Relaxed crystal structures

Ta4AlC3 (P63/mmc), relaxed in PBEsol:
{"group": "P6_3/mmc", "cell": {"a": 3.111, "c": 24.067}, "sites": [["Ta", "4e", 0, 0, 0.1572], ["Ta", "4f", "1/3", "2/3", 0.0552], ["Al", "2c", "1/3", "2/3", 0.25], ["C", "2a", 0, 0, 0], ["C", "4f", "1/3", "2/3", 0.6079]]}

Pr2CoC (Immm), relaxed in r2SCAN:
{"group": "Immm", "cell": {"a": 3.664, "b": 3.725, "c": 13.825}, "sites": [["Pr", "4i", 0, 0, 0.3714], ["Co", "2a", 0, 0, 0], ["C", "2b", 0, 0.5, 0.5]]}

Pr2CoC (Cmcm), relaxed in r2SCAN:
{"group": "Cmcm", "cell": {"a": 3.927, "b": 22.733, "c": 3.871}, "sites": [["Pr", "4c", 0, 0.0788, 0.25], ["Pr", "4c", 0, 0.3039, 0.25], ["Co", "4c", 0, 0.4766, 0.25], ["C", "4c", 0, 0.1888, 0.25]]}
